Relaxed structures from a DFT study of these cases:
- an O vacancy with 2 N in place of 2 O beside it near the interface of amorphous HfO2 on amorphous InGaZn4O7
- an O vacancy near the interface of amorphous HfO2 on amorphous InGaZn4O7

They can include metastable forms and reference structures, such as a clean host or a free molecule. Learned potentials proposed many of the starting structures, and made any amorphous part.

A periodic cell (Ga11Hf40In11N2O154Zn44, charge +3, net moment 1 μB), relaxed in r2SCAN:
262
Lattice="11 0 0 0 11 0 0 0 26.5684" pbc="T T T"
O 4.414 8.678 0.058
O 2.984 6.502 0.609
O 10.962 7.175 0.588
In 1.427 2.604 0.877
O 6.763 9.003 0.896
O 9.691 9.529 0.921
Zn 0.078 10.866 1.024
Zn 7.327 7.149 1.132
O 1.886 10.059 1.094
O 6.157 5.597 1.336
Zn 2.857 8.426 1.34
O 5.2 0.035 1.5
Zn 5.898 1.849 1.476
O 1.309 4.563 1.488
In 7.959 10.533 1.63
Zn 4.364 5.967 1.947
Zn 3.312 0.111 2.01
O 10.8 1.616 2.018
Zn 10.117 7.922 2.22
O 7.726 1.469 2.336
O 2.576 1.861 2.463
O 5.282 3.318 2.541
Zn 5.515 9.165 2.468
O 8.827 4.135 2.675
Zn 6.857 4.382 2.721
Ga 9.237 2.378 2.796
O 8.366 7.262 2.81
O 4.202 7.826 2.762
Zn 1.406 5.177 3.277
O 3.396 5.443 3.623
O 7.002 9.943 3.58
Zn 0.927 1.819 3.709
O 0.023 6.459 3.677
In 3.656 3.215 3.767
O 10.246 9.131 3.916
O 3.906 10.529 3.863
In 8.964 5.694 4.143
Zn 5.687 0.202 4.34
O 1.643 3.503 4.447
O 9.882 1.831 4.515
Ga 3.657 7.121 4.46
O 2.143 8.289 4.527
Zn 8.144 8.675 4.511
O 7.004 4.821 4.642
Zn 10.085 10.896 4.696
Ga 0.36 7.89 4.789
O 1.207 0.261 5.037
O 4.945 2.017 5.006
Ga 2.68 10.003 5.069
Zn 6.294 3.298 5.495
O 8.173 7.139 5.696
O 5.001 7.34 5.663
O 9.921 4.872 5.87
Zn 0.901 4.585 5.961
O 8.811 10.291 6.046
Zn 9.449 2.987 6.117
Zn 6.436 6.074 6.116
O 5.918 10.792 6.329
O 2.171 5.923 6.465
Ga 1.093 1.282 6.61
O 10.973 7.835 6.569
O 7.668 2.321 6.742
Zn 5.299 8.931 6.726
Zn 4.589 1.239 6.754
O 3.298 9.512 6.751
Ga 7.603 0.401 6.873
O 5.267 4.414 6.906
O 0.334 2.894 6.953
In 9.375 6.463 7.334
Zn 10.099 9.46 7.328
O 2.763 1.091 7.355
Zn 3.604 5.154 7.495
O 0.024 0.181 7.657
Zn 1.756 7.392 7.686
O 7.561 5.388 7.988
O 6.291 8.211 8.313
Ga 2.585 10.335 8.3
In 6.501 3.52 8.433
O 5.129 1.901 8.547
O 7.61 0.105 8.68
Zn 0.571 3.776 8.746
O 10.658 5.492 8.725
O 9.351 8.3 8.753
O 1.403 8.967 8.779
O 3.441 6.744 8.903
O 2.53 3.987 8.997
Zn 3.241 2.203 9.243
Ga 0.145 0.807 9.39
Zn 4.582 8.218 9.388
O 4.151 10.122 9.422
Zn 5.728 0.379 9.56
In 6.666 6.307 9.615
O 1.952 0.631 9.728
O 10.574 2.466 9.819
In 7.653 9.194 9.771
O 5.317 4.694 10.07
Zn 8.32 1.186 10.27
In 10.881 8.855 10.306
O 7.344 2.889 10.412
O 9.964 10.851 10.401
In 3.267 5.37 10.486
Ga 10.247 5.799 10.47
O 5.994 7.859 10.838
O 8.389 5.993 10.863
O 0.484 7.004 11.077
O 6.919 10.903 11.069
O 3.943 1.785 11.181
In 3.19 10.716 11.261
Zn 5.54 3.139 11.416
O 8.897 8.774 11.498
Zn 8.345 4.123 11.59
O 10.382 4.399 11.7
O 1.437 9.635 11.739
Zn 10.602 2.422 11.788
O 2.303 4.462 12.175
O 3.657 6.743 12.17
Zn 1.969 7.834 12.26
Zn 9.197 10.516 12.316
Zn 2.619 2.552 12.373
O 4.581 9.605 12.368
Zn 8.282 7.254 12.503
Ga 5.122 7.819 12.558
N 9.049 1.467 12.749
Zn 6.341 10.618 12.861
O 0.96 1.626 12.968
Zn 0.517 5.254 13.06
N 5.188 3.779 13.227
O 6.554 6.968 13.427
O 8.005 4.094 13.481
Zn 3.56 5.119 13.578
Zn 1.023 10.643 13.584
O 1.295 6.889 13.827
O 5.13 0.7 13.907
O 9.533 6.59 13.865
O 10.215 9.869 13.903
Zn 6.396 5.055 14.042
O 2.354 9.359 14.249
O 7.263 9.562 14.242
Ga 8.928 2.629 14.298
O 2.896 2.754 14.371
Zn 10.733 8.02 14.354
Zn 4.149 10.083 14.351
O 10.672 3.934 14.502
O 4.612 8.121 14.671
Hf 4.714 2.334 14.955
Hf 0.979 2.365 15.085
Hf 9.253 5.284 15.349
O 3.094 5.694 15.39
Hf 2.574 7.686 15.351
Hf 8.841 10.287 15.414
O 1.402 0.481 15.487
O 9.94 1.545 15.506
Hf 6.569 7.882 15.498
O 7.295 5.862 15.661
O 8.303 3.518 15.96
O 5.123 4.009 16.101
O 8.539 8.352 16.123
O 0.696 8.02 16.176
O 7.592 0.648 16.313
O 4.689 1.188 16.565
O 1.761 3.28 16.736
O 10.279 10.015 16.776
O 5.89 9.277 16.895
O 5.472 6.751 17.038
O 2.97 8.953 17.024
O 9.804 6.011 17.081
Hf 1.357 10.287 17.093
Hf 3.314 4.701 17.163
Hf 8.802 2.047 17.384
Hf 6.56 4.867 17.458
Hf 10.169 8.006 17.547
Hf 5.948 0.215 17.651
O 10.241 3.542 18.144
Hf 4.529 8.119 18.127
O 1.973 0.776 18.19
O 2.941 6.38 18.222
O 7.379 3.172 18.347
O 10.31 1.05 18.382
O 4.876 4.457 18.534
Hf 0.937 2.399 18.59
O 7.712 0.622 18.819
O 7.722 6.019 18.789
O 0.44 9.325 18.796
O 8.777 8.777 18.909
O 4.812 10.046 18.959
O 2.351 3.936 19.137
Hf 9.577 5.166 19.225
O 0.166 6.715 19.164
O 5.268 1.661 19.316
Hf 9.43 10.666 19.645
O 5.618 7.554 19.799
Hf 4.236 3.358 20.116
Hf 1.813 5.782 20.056
Hf 7.687 7.723 20.245
Hf 7.252 2.155 20.36
O 8.661 3.766 20.505
Hf 4.467 0.122 20.588
O 0.703 2.126 20.588
O 2.752 7.644 20.615
Hf 1.204 8.99 20.58
O 2.495 10.486 20.68
O 10.979 4.736 20.769
O 9.015 1.239 20.863
O 9.006 6.484 20.988
O 5.931 3.575 21.135
O 10.928 10.516 21.12
O 3.423 1.812 21.228
O 3.543 5.061 21.188
O 8.408 9.616 21.283
O 6.297 0.591 21.417
Hf 10.06 2.827 21.619
Hf 4.73 7.485 21.665
Hf 1.657 0.896 21.947
O 4.798 9.547 21.876
O 6.771 8.037 22.12
O 10.991 8.062 22.08
O 1.41 6.004 22.318
Hf 10.238 5.977 22.504
O 5.763 5.982 22.63
O 7.832 2.616 22.722
Hf 6.721 10.069 22.665
Hf 9.996 9.949 22.932
O 10.869 1.247 23.019
O 1.758 3.225 22.959
Hf 6.537 4.169 23.009
Hf 2.929 4.716 23.122
O 1.579 9.78 23.051
O 10.34 4.028 23.248
O 3.597 7.405 23.356
O 8.283 5.513 23.516
Hf 1.559 7.752 23.514
O 8.354 10.96 23.578
O 4.628 3.576 23.655
O 8.885 8.334 23.792
O 2.43 1.006 23.871
Hf 7.147 7.169 24.104
O 5.754 0.712 24.248
O 10.963 6.781 24.508
O 6.133 8.981 24.464
Hf 0.552 2.547 24.551
Hf 7.742 1.536 24.666
O 2.447 5.754 24.808
O 10.794 9.764 24.846
Hf 4.072 1.953 24.853
Zn 9.14 4.201 24.912
O 7.181 3.62 25.037
O 9.524 2.232 25.148
O 5.644 6.162 25.234
Hf 1.877 10.474 25.171
O 2.148 8.434 25.324
Hf 3.944 7.193 25.443
O 2.438 2.991 25.628
Hf 9.855 8.163 25.7
O 3.726 0.141 25.826
O -0.001 4.175 25.775
O 8.187 7.072 25.93
Hf 5.607 10.243 26.042
O 0.789 0.998 26.056
O 7.344 0.402 26.314
Zn 5.956 4.504 26.298
O 5.218 2.694 26.394
Hf 1.111 5.724 26.415

A periodic cell (Ga11Hf40In11N2O154Zn44, charge +4), relaxed in r2SCAN:
262
Lattice="11 0 0 0 11 0 0 0 26.5684" pbc="T T T"
O 4.38 8.619 0.136
O 10.933 7.108 0.552
O 2.949 6.467 0.665
In 1.437 2.513 0.873
O 9.699 9.474 0.905
O 6.708 8.937 0.983
Zn 7.309 7.101 1.137
Zn 0.137 10.771 1.062
O 6.175 5.528 1.334
Zn 5.925 1.797 1.44
O 1.873 9.962 1.43
O 1.277 4.475 1.486
Zn 2.857 8.349 1.457
O 5.201 10.988 1.482
In 7.971 10.483 1.607
O 10.843 1.548 2.037
Zn 4.41 5.994 1.982
Zn 3.339 0.069 2.076
Zn 10.163 7.898 2.189
O 7.774 1.429 2.297
O 2.63 1.834 2.467
O 5.383 3.24 2.571
Zn 5.469 9.189 2.591
O 8.887 4.1 2.669
Zn 6.92 4.346 2.725
Ga 9.283 2.332 2.784
O 8.411 7.223 2.79
O 4.221 7.773 2.883
Zn 1.476 5.166 3.232
O 3.461 5.389 3.629
O 0.117 6.516 3.63
O 7.073 9.944 3.602
Zn 0.975 1.785 3.72
In 3.72 3.184 3.755
O 4.09 10.508 3.897
O 10.228 9.163 3.962
In 9.066 5.667 4.115
Zn 5.854 0.246 4.426
O 1.698 3.489 4.417
Zn 8.181 8.6 4.411
O 9.916 1.829 4.525
O 7.106 4.816 4.638
Ga 3.644 7.022 4.621
O 2.219 8.342 4.657
Ga 0.42 7.952 4.76
Zn 10.049 10.912 4.777
O 5.03 2.025 5.032
O 1.334 0.295 5.082
Ga 2.815 10.052 5.095
Zn 6.378 3.304 5.518
O 8.249 7.145 5.668
O 5.075 7.378 5.727
Zn 1.045 4.619 5.905
O 10.05 4.92 5.851
Zn 9.557 3.028 6.115
Zn 6.522 6.102 6.099
O 2.398 6 6.253
O 8.929 10.398 6.284
O 6.117 10.87 6.426
Ga 1.194 1.327 6.639
O 0.08 7.83 6.558
Zn 5.452 8.999 6.726
Zn 4.682 1.228 6.774
O 7.793 2.415 6.822
O 3.538 9.752 6.779
O 0.434 2.954 6.917
O 5.383 4.503 6.863
Ga 7.734 0.528 7.094
In 9.464 6.497 7.308
Zn 10.315 9.481 7.348
O 2.854 1.245 7.446
Zn 3.722 5.216 7.498
Zn 1.937 7.421 7.539
O 0.174 0.214 7.71
O 7.627 5.536 8.009
In 6.587 3.652 8.435
O 6.424 8.337 8.365
Ga 2.764 10.478 8.373
O 5.255 2.015 8.483
O 1.671 8.986 8.634
Zn 0.636 3.864 8.696
O 10.742 5.582 8.725
O 9.612 8.303 8.823
O 2.587 4.133 8.866
O 3.498 6.804 8.853
O 7.681 0.287 8.982
Zn 3.309 2.35 9.146
Ga 0.217 0.832 9.447
Zn 4.596 8.318 9.386
O 4.27 10.229 9.545
Zn 5.732 0.55 9.638
In 6.665 6.416 9.64
In 7.923 9.26 9.587
O 2.009 0.569 9.822
O 10.722 2.524 9.757
O 5.327 4.797 10.048
In 0.387 8.961 10.224
O 7.406 3.26 10.395
Ga 10.255 6.009 10.421
O 10.19 10.638 10.403
In 3.312 5.399 10.475
Zn 8.103 1.48 10.69
O 8.432 6.312 10.882
O 5.803 7.84 10.855
O 3.895 2.091 10.984
O 0.489 7.148 11.155
Zn 5.578 3.107 11.445
O 6.415 0.808 11.456
In 3.407 10.938 11.457
Zn 8.353 4.427 11.633
O 10.358 4.578 11.632
Zn 10.738 2.652 11.662
O 8.147 9.271 11.671
O 1.698 9.669 11.897
O 2.209 4.477 12.081
O 3.625 6.686 12.238
Zn 9.46 10.665 12.23
Zn 2.041 7.836 12.343
N 9.151 1.616 12.372
Zn 2.6 2.553 12.39
Zn 8.212 7.494 12.555
Ga 5.059 7.799 12.591
O 4.711 9.637 12.58
Zn 6.59 10.285 12.603
O 0.851 1.762 12.964
Zn 0.511 5.342 13.03
N 5.141 3.687 13.263
O 3.549 0.886 13.405
O 6.493 6.963 13.426
O 8.047 4.165 13.525
Zn 3.467 5.008 13.606
Zn 1.125 10.757 13.64
O 10.207 9.897 13.836
Zn 6.324 5.026 13.938
O 9.457 6.71 13.851
O 1.311 6.931 13.871
Ga 9.016 2.66 13.981
O 7.121 9.553 14.313
O 2.672 3.142 14.447
Zn 10.748 8.061 14.369
O 10.562 4.053 14.451
Zn 4.098 10.181 14.505
Hf 4.438 2.317 14.748
O 4.499 8.127 14.735
O 2.213 9.521 14.762
Hf 0.856 2.538 15.106
O 9.724 1.672 15.362
Hf 9.141 5.358 15.353
O 3.084 5.646 15.449
Hf 8.761 10.242 15.354
O 1.21 0.679 15.491
Hf 2.57 7.606 15.481
Hf 6.464 7.827 15.522
O 7.162 5.849 15.609
O 4.805 0.602 15.859
O 8.484 8.31 16.095
O 4.919 3.674 16.169
O 8.175 3.724 16.185
O 0.649 7.916 16.207
O 7.564 0.569 16.328
O 10.269 9.98 16.614
O 1.625 3.292 16.813
Hf 1.341 10.206 16.879
O 5.353 6.611 17.022
O 5.912 9.128 16.999
O 9.784 6.003 17.123
Hf 3.256 4.598 17.196
O 2.911 8.79 17.182
Hf 8.7 2.063 17.289
Hf 6.536 4.733 17.41
Hf 10.104 8.002 17.513
Hf 5.857 0.093 17.563
O 1.903 0.694 18.064
O 10.177 3.49 18.156
Hf 4.474 7.959 18.197
O 10.169 1.008 18.302
O 7.216 2.959 18.348
O 2.898 6.263 18.291
O 4.832 4.351 18.547
Hf 0.853 2.28 18.574
O 7.645 5.839 18.743
O 0.32 9.377 18.67
O 7.556 0.411 18.821
O 8.715 8.684 18.905
O 4.736 9.942 18.906
O 5.089 1.53 19.174
O 2.286 3.818 19.185
Hf 9.519 5.107 19.22
O 0.204 6.814 19.296
Hf 9.35 10.597 19.57
O 5.604 7.443 19.836
Hf 4.159 3.251 20.101
Hf 1.792 5.688 20.089
Hf 7.165 2.017 20.271
Hf 7.633 7.688 20.29
O 8.582 3.663 20.445
Hf 1.062 8.802 20.408
Hf 4.342 10.995 20.517
O 0.596 2.005 20.569
O 2.718 7.57 20.625
O 2.379 10.329 20.572
O 8.928 1.136 20.82
O 10.907 4.673 20.765
O 8.929 6.401 20.981
O 5.867 3.401 21.131
O 10.849 10.364 21.066
O 3.31 1.679 21.173
O 3.536 5.002 21.193
O 8.314 9.531 21.269
O 6.167 0.511 21.369
Hf 9.956 2.734 21.602
Hf 4.665 7.389 21.672
Hf 1.567 0.726 21.867
O 4.691 9.456 21.861
O 10.939 7.985 22.064
O 6.688 7.987 22.16
O 1.377 5.937 22.32
Hf 10.202 5.906 22.489
O 5.757 5.883 22.635
O 7.862 2.532 22.726
Hf 6.583 10.036 22.673
Hf 9.888 9.854 22.868
O 10.816 1.151 22.986
O 1.722 3.247 22.988
Hf 6.509 4.059 22.968
O 1.585 9.731 23.019
Hf 2.934 4.697 23.148
O 10.297 3.937 23.228
O 3.551 7.256 23.363
O 8.265 5.447 23.52
Hf 1.521 7.707 23.473
O 4.606 3.497 23.646
O 8.269 10.869 23.556
O 2.373 0.987 23.797
O 8.835 8.235 23.771
Hf 7.087 7.092 24.104
O 5.716 0.618 24.226
Hf 0.536 2.472 24.512
O 10.946 6.721 24.483
O 6.038 8.894 24.489
Hf 7.721 1.455 24.665
Hf 4.038 1.888 24.846
O 10.757 9.675 24.768
Zn 9.105 4.102 24.88
O 2.438 5.672 24.871
O 7.152 3.546 25.002
Hf 1.824 10.429 25.029
O 9.505 2.141 25.143
O 5.589 6.108 25.265
O 2.149 8.415 25.283
Hf 3.89 7.147 25.482
O 2.405 2.9 25.622
O 10.973 4.096 25.749
Hf 9.835 8.093 25.657
O 3.658 0.045 25.782
O 8.132 7.058 25.938
Hf 5.541 10.176 26.047
O 0.784 0.889 26.052
O 7.307 0.306 26.301
Zn 5.912 4.422 26.28
O 5.172 2.609 26.381
Hf 1.077 5.634 26.422

A periodic cell (Ga11Hf40In11N2O154Zn44, charge +4), relaxed in r2SCAN:
262
Lattice="11 0 0 0 11 0 0 0 26.5684" pbc="T T T"
O 4.433 8.646 0.075
O 2.976 6.489 0.632
O 10.96 7.149 0.579
In 1.401 2.58 0.866
O 6.765 8.965 0.919
O 9.693 9.506 0.914
Zn 0.084 10.84 1.021
Zn 7.336 7.116 1.125
O 1.891 10.04 1.114
O 6.166 5.566 1.326
Zn 2.852 8.407 1.335
Zn 5.898 1.818 1.451
O 1.289 4.54 1.476
O 5.193 10.996 1.491
In 7.97 10.517 1.628
Zn 3.305 0.094 2.027
O 10.795 1.589 2.022
Zn 4.379 5.976 1.956
Zn 10.129 7.919 2.213
O 7.724 1.461 2.32
O 2.566 1.847 2.461
O 5.296 3.292 2.534
Zn 5.511 9.165 2.478
O 8.831 4.128 2.671
Zn 6.868 4.352 2.709
Ga 9.237 2.363 2.791
O 8.372 7.253 2.8
O 4.201 7.831 2.775
Zn 1.418 5.2 3.237
O 3.404 5.452 3.629
O 7.008 9.946 3.579
Zn 0.922 1.817 3.723
In 3.652 3.209 3.744
O 0.039 6.485 3.687
O 10.221 9.14 3.925
O 3.901 10.556 3.891
In 8.981 5.697 4.128
Zn 5.693 0.203 4.351
O 1.641 3.522 4.407
O 9.88 1.843 4.514
Ga 3.626 7.144 4.47
O 2.135 8.331 4.54
Zn 8.163 8.706 4.528
O 7.015 4.812 4.616
Zn 10.089 10.907 4.726
Ga 0.359 7.922 4.811
O 4.943 2.044 5.018
O 1.19 0.28 5.103
Ga 2.679 10.032 5.11
Zn 6.296 3.308 5.517
O 8.129 7.146 5.689
O 4.969 7.372 5.673
Zn 0.918 4.63 5.887
O 9.923 4.919 5.875
Zn 6.417 6.113 6.03
Zn 9.467 3.017 6.107
O 8.84 10.308 6.095
O 5.934 10.789 6.328
O 2.147 5.975 6.472
O 10.939 7.902 6.585
Zn 4.574 1.207 6.74
Ga 1.078 1.31 6.676
O 7.697 2.332 6.747
Zn 5.27 8.94 6.778
O 3.311 9.583 6.792
Ga 7.606 0.407 6.899
O 0.349 2.956 6.911
O 5.375 4.551 6.913
In 9.375 6.531 7.324
O 2.759 1.118 7.403
Zn 3.655 5.253 7.428
Zn 10.134 9.534 7.433
O 10.977 0.303 7.789
Zn 1.588 7.294 7.864
O 7.721 5.37 8.098
In 6.601 3.543 8.417
O 6.263 8.183 8.356
Ga 2.561 10.344 8.361
O 5.201 1.949 8.468
Zn 0.719 3.986 8.59
O 7.567 0.079 8.705
O 10.899 5.776 8.685
O 2.676 4.021 8.843
O 9.349 8.372 8.836
O 1.336 9.012 8.841
O 3.418 6.751 8.95
Zn 3.286 2.223 9.184
Ga 0.179 1.005 9.503
Zn 4.546 8.221 9.457
O 4.127 10.127 9.464
Zn 5.648 0.427 9.559
In 6.723 6.317 9.648
O 1.977 0.666 9.788
O 10.902 2.747 9.831
In 7.575 9.201 9.818
O 5.466 4.629 10.118
Zn 8.213 1.132 10.279
O 7.553 2.923 10.39
In 3.407 5.258 10.442
Ga 10.306 6.059 10.401
In 10.856 9.072 10.433
O 9.934 0.126 10.537
O 8.457 6.099 10.889
O 5.968 7.841 10.887
O 4.116 1.808 11.045
O 6.733 10.904 11.106
O 0.466 7.232 11.206
In 3.228 10.793 11.332
Zn 5.782 3.04 11.404
Zn 8.578 4.148 11.548
O 8.861 8.906 11.522
Zn 0.585 3.117 11.587
O 10.483 4.679 11.652
O 2.3 4.21 11.924
O 1.361 9.863 11.904
O 3.754 6.382 12.22
Zn 2.149 8.009 12.217
O 3.916 9.088 12.311
Zn 9.139 10.67 12.344
Zn 2.982 2.425 12.472
Zn 8.285 7.357 12.546
Ga 5.08 7.633 12.575
O 1.056 1.835 12.963
Zn 0.176 5.714 13.13
Zn 6.409 10.98 13.054
N 5.86 3.238 13.324
O 6.555 6.847 13.416
N 8.162 0.924 13.478
O 8.427 4.149 13.501
O 4.588 0.561 13.582
Zn 2.925 5.183 13.579
Zn 0.978 10.826 13.645
O 1.481 7.041 13.772
Zn 6.562 4.93 13.904
O 9.581 6.748 13.942
O 10.166 9.952 13.854
O 3.025 3.01 14.34
O 6.984 9.449 14.251
Zn 3.96 9.9 14.28
Ga 8.567 2.507 14.379
Zn 10.878 8.2 14.367
O 10.985 4.4 14.655
O 4.485 8.021 14.686
O 2.115 9.486 14.802
Hf 4.761 2.262 14.911
Hf 0.961 2.608 14.999
Hf 8.637 10.258 15.252
O 1.332 0.72 15.443
Hf 9.299 5.306 15.4
O 9.988 1.924 15.471
O 2.971 5.602 15.457
Hf 6.46 7.781 15.513
O 7.281 5.836 15.633
Hf 2.556 7.575 15.574
O 8.167 3.584 16.033
O 5.082 3.874 16.119
O 8.433 8.339 16.081
O 0.626 7.826 16.212
O 7.649 0.631 16.35
O 4.828 0.959 16.373
O 10.262 9.995 16.483
O 1.812 3.237 16.752
Hf 1.346 10.265 16.843
O 5.383 6.633 17.026
O 5.89 9.159 16.955
Hf 3.342 4.596 17.189
O 9.757 6.03 17.202
O 2.913 8.837 17.21
Hf 8.828 2.059 17.386
Hf 6.579 4.77 17.42
Hf 10.034 8.091 17.445
Hf 5.976 0.114 17.685
O 1.984 0.686 18.055
O 10.263 3.517 18.161
O 2.94 6.285 18.229
Hf 4.521 8.026 18.191
O 10.307 0.995 18.308
O 7.392 3.102 18.395
Hf 0.975 2.3 18.519
O 4.914 4.353 18.554
O 0.263 9.436 18.643
O 7.716 0.558 18.837
O 7.678 5.934 18.822
O 8.691 8.761 18.885
O 4.85 9.953 18.981
O 2.384 3.833 19.149
O 5.236 1.564 19.279
Hf 9.554 5.123 19.253
O 0.338 6.912 19.373
Hf 9.453 10.619 19.612
O 5.637 7.463 19.824
Hf 4.238 3.26 20.118
Hf 1.883 5.721 20.056
Hf 7.679 7.663 20.243
Hf 1.106 8.786 20.345
Hf 7.27 2.083 20.367
O 0.749 2.01 20.532
O 8.683 3.717 20.519
Hf 4.436 0.015 20.582
O 2.808 7.596 20.589
O 2.47 10.317 20.595
O 0.017 4.692 20.728
O 9.065 1.197 20.84
O 9.044 6.447 20.97
O 5.936 3.484 21.138
O 10.959 10.38 21.072
O 3.408 1.69 21.231
O 3.592 5.017 21.187
O 8.433 9.568 21.29
O 6.293 0.514 21.39
Hf 10.149 2.769 21.562
Hf 4.73 7.434 21.668
Hf 1.657 0.71 21.889
O 4.786 9.484 21.909
O 0.02 8.034 22.07
O 6.783 7.992 22.118
O 1.438 5.98 22.315
Hf 10.285 5.943 22.485
O 5.802 5.933 22.639
O 7.816 2.527 22.718
Hf 6.725 10.026 22.66
Hf 9.989 9.886 22.883
O 10.886 1.192 22.957
O 1.771 3.268 22.963
Hf 6.551 4.103 22.991
Hf 2.977 4.724 23.13
O 1.631 9.782 23.096
O 10.362 3.972 23.207
O 3.606 7.309 23.36
O 8.323 5.466 23.511
Hf 1.584 7.753 23.482
O 8.36 10.896 23.583
O 4.651 3.536 23.652
O 8.902 8.264 23.771
O 2.385 1.02 23.855
Hf 7.157 7.118 24.097
O 5.77 0.657 24.238
Hf 0.6 2.492 24.5
O 10.998 6.752 24.494
O 6.141 8.927 24.467
Hf 7.751 1.484 24.65
Hf 4.071 1.923 24.844
O 2.484 5.694 24.848
O 10.797 9.718 24.817
Zn 9.16 4.128 24.856
O 7.216 3.583 25.023
O 9.551 2.189 25.106
Hf 1.873 10.448 25.149
O 5.652 6.124 25.245
O 2.176 8.405 25.312
Hf 3.947 7.151 25.457
O 2.451 2.938 25.637
O 0.024 4.123 25.741
Hf 9.872 8.129 25.676
O 3.733 0.091 25.783
O 8.181 7.062 25.933
O 0.782 0.963 26.049
Hf 5.608 10.211 26.015
O 7.343 0.361 26.314
Zn 5.96 4.453 26.277
O 5.219 2.65 26.379
Hf 1.107 5.692 26.396
